Relaxed surfaces of CeNiGa (Pnma)

Miller indices refer to the conventional cell with roughly a = 7.4 Å, b = 4.5 Å, c = 6.7 Å. A slab's termination, or an adsorbate's site, needn't be the most stable one. Unless it was free, the lattice is the bulk crystal's, which may come from another functional.

A (101) slab with N added as an adsorbate (Ce16Ga16NNi16), relaxed in RPBE with the first 26 atoms held:
49
Lattice="9.1339 0 0 0 10.0719 0 0 0 24.0243" pbc="T T F"
Ce 3.425 8.266 6.736
Ce 7.992 8.266 6.736
Ga 3.425 5.146 6.805
Ga 7.992 5.146 6.805
Ce 1.142 3.147 6.861
Ce 5.709 3.147 6.861
Ni 1.142 0.187 7.314
Ni 5.709 0.187 7.314
Ga 3.425 1.088 7.643
Ga 7.992 1.088 7.643
Ni 1.142 5.961 7.59
Ni 5.709 5.961 7.59
Ga 1.142 8.194 8.718
Ga 5.709 8.194 8.718
Ni 3.425 3.3 8.819
Ni 7.992 3.3 8.819
Ni 3.425 9.054 9.547
Ni 7.992 9.054 9.547
Ga 1.142 4.187 9.649
Ga 5.709 4.187 9.649
Ce 3.425 6.262 9.647
Ce 7.992 6.262 9.647
Ce 1.142 0.979 9.858
Ce 5.709 0.979 9.858
Ce 3.425 3.237 11.666
Ce 7.992 3.237 11.666
Ce 1.06 8.023 11.837
Ce 5.79 8.023 11.837
Ga 7.992 0.074 11.871
Ga 3.425 10.013 11.943
Ni 1.148 5.251 11.979
Ni 5.702 5.251 11.979
Ni 1.146 0.986 12.668
Ni 5.704 0.986 12.668
Ga 3.425 6.133 12.7
Ga 7.992 6.093 12.854
Ga 1.165 3.191 13.886
Ga 5.685 3.191 13.886
Ni 7.992 8.387 13.878
Ni 3.425 8.199 14.059
Ni 7.992 4.002 14.21
Ni 3.425 4.121 14.255
Ce 7.992 1.112 14.647
Ga 1.157 9.195 14.637
Ga 5.694 9.195 14.637
Ce 3.425 1.142 14.655
N 3.425 6.163 14.831
Ce 1.209 6.094 14.915
Ce 5.641 6.094 14.915

A (101) slab with N added as an adsorbate (Ce16Ga16NNi16), relaxed in RPBE with the first 26 atoms held:
49
Lattice="9.1339 0 0 0 10.0719 0 0 0 24.0243" pbc="T T F"
Ce 3.425 8.266 6.736
Ce 7.992 8.266 6.736
Ga 3.425 5.146 6.805
Ga 7.992 5.146 6.805
Ce 1.142 3.147 6.861
Ce 5.709 3.147 6.861
Ni 1.142 0.187 7.314
Ni 5.709 0.187 7.314
Ga 3.425 1.088 7.643
Ga 7.992 1.088 7.643
Ni 1.142 5.961 7.59
Ni 5.709 5.961 7.59
Ga 1.142 8.194 8.718
Ga 5.709 8.194 8.718
Ni 3.425 3.3 8.819
Ni 7.992 3.3 8.819
Ni 3.425 9.054 9.547
Ni 7.992 9.054 9.547
Ga 1.142 4.187 9.649
Ga 5.709 4.187 9.649
Ce 3.425 6.262 9.647
Ce 7.992 6.262 9.647
Ce 1.142 0.979 9.858
Ce 5.709 0.979 9.858
Ce 3.425 3.237 11.666
Ce 7.992 3.237 11.666
Ga 3.425 0.026 11.866
Ga 7.992 0.005 11.854
Ce 1.179 7.981 11.864
Ce 5.671 7.981 11.864
Ni 1.124 5.227 11.994
Ni 5.726 5.227 11.994
Ni 1.145 0.88 12.67
Ni 5.706 0.88 12.67
Ga 7.992 6.108 12.827
Ga 3.425 6.071 12.897
Ga 1.132 3.09 13.848
Ga 5.718 3.09 13.848
Ni 7.992 8.439 13.848
Ni 3.425 8.369 13.884
Ni 3.425 3.951 14.212
Ni 7.992 3.866 14.322
Ce 3.425 1.061 14.667
Ce 7.992 1.069 14.667
Ga 1.15 9.122 14.682
Ga 5.701 9.122 14.682
Ce 1.013 5.97 14.958
Ce 5.837 5.97 14.958
N 7.992 5.658 15.053
